Relaxed point defects in Nd2O3 (Ia-3)

Each is one defect in a periodic cell, named by the atoms that it adds and removes. Nearby atoms may have rearranged, and its site needn't be the most stable one. Unless it was free, the lattice is the bulk crystal's, which may come from another functional.

Nd in place of one O atom (Nd33O47, charge -4, atomic moments summing to 1.8 μB), loosely relaxed in r2SCAN:
80
Lattice="0 0 -11.14 0 11.14 0 11.14 0 0" pbc="T T T"
Nd 8.382 2.472 -11.056
Nd 8.358 8.048 -11.122
Nd 11.065 5.56 -10.992
O 7.024 4.148 -10.08
O 3.989 1.43 -10.025
O 1.581 7.017 -9.981
O 9.599 9.704 -10.032
O 10.034 1.45 -9.725
O 1.214 4.004 -9.703
O 4.133 4.503 -9.665
O 6.695 7.134 -9.735
O 4.472 9.57 -9.711
O 6.999 1.114 -9.566
O 1.468 10.052 -9.647
O 9.699 6.807 -9.507
Nd 5.514 2.833 -8.702
Nd 0.102 8.391 -8.643
Nd 8.083 5.497 -8.423
Nd 2.482 5.495 -8.284
Nd 3.09 11.09 -8.269
Nd 8.674 11.117 -8.346
Nd 10.987 2.902 -8.21
Nd 5.596 8.348 -8.032
O 4.13 6.782 -7.174
O 1.475 1.199 -7.056
O 4.613 1.406 -7.072
O 6.719 4.005 -7.067
O 9.844 9.429 -7.059
O 7.002 9.981 -7.123
O 9.676 4.461 -6.998
O 1.123 7.031 -6.99
O 9.565 1.399 -6.771
O 1.469 4.094 -6.735
O 7.144 6.956 -6.74
O 4.093 9.689 -6.653
Nd 0.169 10.718 -5.786
Nd 3.102 2.616 -5.725
Nd 5.516 5.553 -5.659
Nd 8.242 3.115 -5.562
Nd 2.748 8.062 -5.63
Nd 5.614 11.096 -5.557
Nd 0.037 5.593 -5.464
Nd 8.322 8.594 -5.547
Nd 0.177 2.5 -5.239
O 7.135 1.411 -4.416
O 4.158 4.169 -4.392
O 9.56 6.975 -4.372
O 1.663 9.715 -4.319
O 4.445 7.151 -4.178
O 6.717 9.548 -4.119
O 4.212 1.1 -4.007
O 9.857 3.993 -4.049
O 6.974 4.46 -4.012
O 1.442 6.802 -3.989
O 9.715 9.866 -4.032
Nd 5.593 2.779 -3.091
Nd 0.01 8.35 -3.048
Nd 3.037 5.478 -2.861
Nd 8.124 0.018 -2.814
Nd 2.473 0.087 -2.796
Nd 8.639 5.577 -2.774
Nd 5.538 8.358 -2.473
Nd 0.022 2.899 -2.235
O 6.971 6.744 -1.577
O 4.143 10.055 -1.566
O 9.66 1.099 -1.46
O 6.7 1.579 -1.409
O 4.463 4.013 -1.447
O 1.44 4.575 -1.378
O 10.001 7.148 -1.376
O 1.149 9.58 -1.42
O 3.969 7.019 -1.165
O 1.548 1.466 -1.094
O 9.503 4.194 -1.11
O 7.155 9.737 -1.121
Nd 5.581 0.024 0
Nd 2.814 3.154 0.001
Nd 5.532 5.612 -0.032
Nd 2.793 8.688 -0.004
Nd 11.136 11.116 -0.017
